Relaxed crystal structures

LiC2O2 (C2/m), relaxed in r2SCAN:
{"group": "C2/m", "cell": {"a": 7.126, "b": 9.531, "c": 3.294, "beta": 101.19}, "sites": [["Li", "4g", 0, 0.146, 0], ["C", "4h", 0, 0.3914, 0.5], ["C", "4i", 0.3603, 0, 0.334], ["O", "4h", 0, 0.2597, 0.5], ["O", "4i", 0.1925, 0, 0.1343]]}

LiCdInO3 (C2/c), relaxed in r2SCAN:
{"group": "C2/c", "cell": {"a": 5.587, "b": 9.581, "c": 5.507, "beta": 108.64}, "sites": [["In", "4e", 0, 0.0905, 0.25], ["Cd", "4e", 0, 0.4187, 0.25], ["Li", "4e", 0, 0.7631, 0.25], ["O", "4d", 0.25, 0.25, 0.5], ["O", "8f", 0.2755, 0.5791, 0.5035]]}

Li2TlLuO4 (I-4m2), relaxed in r2SCAN:
{"group": "I-4m2", "cell": {"a": 4.448, "c": 9.502}, "sites": [["Lu", "2a", 0, 0, 0], ["Li", "2b", 0, 0, 0.5], ["Tl", "2c", 0, 0.5, 0.25], ["Li", "2d", 0, 0.5, 0.75], ["O", "4e", 0, 0, 0.2358], ["O", "4f", 0, 0.5, 0.4947]]}

Li2TlInO4 (I-4m2), relaxed in r2SCAN:
{"group": "I-4m2", "cell": {"a": 4.421, "c": 9.401}, "sites": [["In", "2a", 0, 0, 0], ["Li", "2b", 0, 0, 0.5], ["Tl", "2c", 0, 0.5, 0.25], ["Li", "2d", 0, 0.5, 0.75], ["O", "4e", 0, 0, 0.2296], ["O", "4f", 0, 0.5, 0.4947]]}

Li2TlYO4 (I-4m2), relaxed in r2SCAN:
{"group": "I-4m2", "cell": {"a": 4.516, "c": 9.414}, "sites": [["Y", "2a", 0, 0, 0], ["Li", "2b", 0, 0, 0.5], ["Tl", "2c", 0, 0.5, 0.25], ["Li", "2d", 0, 0.5, 0.75], ["O", "4e", 0, 0, 0.2435], ["O", "4f", 0, 0.5, 0.4945]]}

LiLuO2 (P-421m), relaxed in r2SCAN:
{"group": "P-42_1m", "cell": {"a": 5.241, "c": 3.32}, "sites": [["Li", "2a", 0, 0, 0], ["Lu", "2c", 0, 0.5, 0.3228], ["O", "4e", 0.2055, 0.7055, 0.7975]]}
